Relaxed crystal structures

Y2NF2 (P-3m1), relaxed in r2SCAN+D4:
{"group": "P-3m1", "cell": {"a": 3.519, "c": 6.486}, "sites": [["Y", "2d", "1/3", "2/3", 0.2027], ["N", "1a", 0, 0, 0], ["F", "2d", "1/3", "2/3", 0.6169]]}

Y2NCl2 (P-3m1), relaxed in r2SCAN+D4:
{"group": "P-3m1", "cell": {"a": 3.589, "c": 9.237}, "sites": [["Y", "2d", "1/3", "2/3", 0.1404], ["N", "1a", 0, 0, 0], ["Cl", "2d", "1/3", "2/3", 0.6683]]}

Y2NH2 (P-3m1), relaxed in r2SCAN+D4:
{"group": "P-3m1", "cell": {"a": 3.533, "c": 5.812}, "sites": [["Y", "2d", "1/3", "2/3", 0.2328], ["N", "1a", 0, 0, 0], ["H", "2d", "1/3", "2/3", 0.6159]]}

Y3N2F2 (R-3m), relaxed in r2SCAN+D4:
{"group": "R-3m", "cell": {"a": 3.507, "c": 27.724}, "sites": [["Y", "3a", 0, 0, 0], ["Y", "6c", 0, 0, 0.2362], ["N", "6c", 0, 0, 0.387], ["F", "6c", 0, 0, 0.1392]]}

Y2NBrF (P-3m1), relaxed in r2SCAN+D4:
{"group": "P-3m1", "cell": {"a": 3.594, "c": 16.128}, "sites": [["Y", "2d", "1/3", "2/3", 0.2764], ["Y", "2d", "1/3", "2/3", 0.8848], ["N", "2c", 0, 0, 0.1918], ["F", "2d", "1/3", "2/3", 0.0445], ["Br", "2d", "1/3", "2/3", 0.6027]]}

Y2NBrF (P-3m1), relaxed in rev-vdW-DF2:
{"group": "P-3m1", "cell": {"a": 3.586, "c": 16.22}, "sites": [["Y", "2d", "1/3", "2/3", 0.2774], ["Y", "2d", "1/3", "2/3", 0.8826], ["N", "2c", 0, 0, 0.1938], ["F", "2d", "1/3", "2/3", 0.0462], ["Br", "2d", "1/3", "2/3", 0.6016]]}

Y5N3F4 (R-3m), relaxed in r2SCAN+D4:
{"group": "R-3m", "cell": {"a": 3.511, "c": 47.226}, "sites": [["Y", "3a", 0, 0, 0], ["Y", "6c", 0, 0, 0.2763], ["Y", "6c", 0, 0, 0.1388], ["N", "6c", 0, 0, 0.3648], ["N", "3b", 0, 0, 0.5], ["F", "6c", 0, 0, 0.0815], ["F", "6c", 0, 0, 0.2195]]}

Y2ZrN2F2 (R-3m), relaxed in r2SCAN+D4:
{"group": "R-3m", "cell": {"a": 3.423, "c": 27.72}, "sites": [["Zr", "3a", 0, 0, 0], ["Y", "6c", 0, 0, 0.2408], ["N", "6c", 0, 0, 0.3811], ["F", "6c", 0, 0, 0.1365]]}

Y5ZrN4F4 (R-3m), relaxed in r2SCAN+D4:
{"group": "R-3m", "cell": {"a": 3.465, "c": 55.373}, "sites": [["Y", "3a", 0, 0, 0], ["Y", "6c", 0, 0, 0.3823], ["Y", "6c", 0, 0, 0.1207], ["Zr", "3b", 0, 0, 0.5], ["N", "6c", 0, 0, 0.3064], ["N", "6c", 0, 0, 0.1905], ["F", "6c", 0, 0, 0.0703], ["F", "6c", 0, 0, 0.4323]]}

LiY2NCl2 (P-3m1), relaxed in r2SCAN+D4:
{"group": "P-3m1", "cell": {"a": 3.567, "c": 9.513}, "sites": [["Li", "1b", 0, 0, 0.5], ["Y", "2d", "1/3", "2/3", 0.1269], ["N", "1a", 0, 0, 0], ["Cl", "2d", "1/3", "2/3", 0.6531]]}

Y5ZrN4F4 (P2/m), relaxed in r2SCAN+D4:
{"group": "P2/m", "cell": {"a": 5.998, "b": 3.464, "c": 9.443, "beta": 102.22}, "sites": [["Zr", "1a", 0, 0, 0], ["Y", "1e", 0.5, 0.5, 0], ["Y", "2m", 0.763, 0, 0.2827], ["Y", "2n", 0.2608, 0.5, 0.2866], ["N", "2m", 0.3784, 0, 0.1544], ["N", "2n", 0.8895, 0.5, 0.1503], ["F", "2m", 0.1355, 0, 0.4136], ["F", "2n", 0.6405, 0.5, 0.4138]]}

Y4HfN3Cl4 (R-3m), relaxed in r2SCAN+D4:
{"group": "R-3m", "cell": {"a": 3.504, "c": 63.328}, "sites": [["Hf", "3a", 0, 0, 0], ["Y", "6c", 0, 0, 0.2939], ["Y", "6c", 0, 0, 0.1459], ["N", "6c", 0, 0, 0.3527], ["N", "3b", 0, 0, 0.5], ["Cl", "6c", 0, 0, 0.0681], ["Cl", "6c", 0, 0, 0.2159]]}

Y4ZrN3Cl4 (R-3m), relaxed in r2SCAN+D4:
{"group": "R-3m", "cell": {"a": 3.518, "c": 63.383}, "sites": [["Zr", "3a", 0, 0, 0], ["Y", "6c", 0, 0, 0.2936], ["Y", "6c", 0, 0, 0.146], ["N", "6c", 0, 0, 0.3536], ["N", "3b", 0, 0, 0.5], ["Cl", "6c", 0, 0, 0.0683], ["Cl", "6c", 0, 0, 0.2157]]}

Y5N3F4 (C2/m), relaxed in r2SCAN+D4:
{"group": "C2/m", "cell": {"a": 31.831, "b": 3.532, "c": 6.095, "beta": 95.16}, "sites": [["Y", "4i", 0.0422, 0, 0.6862], ["Y", "4i", 0.1274, 0, 0.0594], ["Y", "4i", 0.2551, 0, 0.7295], ["Y", "4i", 0.3705, 0, 0.4369], ["Y", "4i", 0.4578, 0, 0.8132], ["N", "2a", 0, 0, 0], ["N", "2d", 0, 0.5, 0.5], ["N", "4i", 0.0921, 0, 0.3764], ["N", "4i", 0.4088, 0, 0.1225], ["F", "4i", 0.1609, 0, 0.7478], ["F", "4i", 0.2211, 0, 0.05], ["F", "4i", 0.2902, 0, 0.3511], ["F", "4i", 0.3306, 0, 0.7645]]}

Y5N3F4 (I4/mmm), relaxed in r2SCAN+D4:
{"group": "I4/mmm", "cell": {"a": 3.495, "c": 26.088}, "sites": [["Y", "2a", 0, 0, 0], ["Y", "4e", 0, 0, 0.4119], ["Y", "4e", 0, 0, 0.1873], ["N", "2b", 0, 0, 0.5], ["N", "4e", 0, 0, 0.1004], ["F", "4e", 0, 0, 0.3228], ["F", "4d", 0, 0.5, 0.25]]}

Y3N2F2 (R-3m), relaxed in r2SCAN+D4:
{"group": "R-3m", "cell": {"a": 3.504, "c": 55.633}, "sites": [["Y", "6c", 0, 0, 0.3098], ["Y", "6c", 0, 0, 0.4265], ["Y", "6c", 0, 0, 0.1908], ["N", "3a", 0, 0, 0], ["N", "3b", 0, 0, 0.5], ["N", "6c", 0, 0, 0.1144], ["F", "6c", 0, 0, 0.3785], ["F", "6c", 0, 0, 0.2607]]}

Y3N2F2 (Cmcm), relaxed in r2SCAN+D4:
{"group": "Cmcm", "cell": {"a": 3.3, "b": 11.584, "c": 11.065}, "sites": [["Y", "4c", 0, 0.3564, 0.25], ["Y", "8f", 0, 0.1461, 0.0698], ["N", "8f", 0, 0.225, 0.6164], ["F", "4c", 0, 0.0137, 0.25], ["F", "4b", 0, 0.5, 0]]}
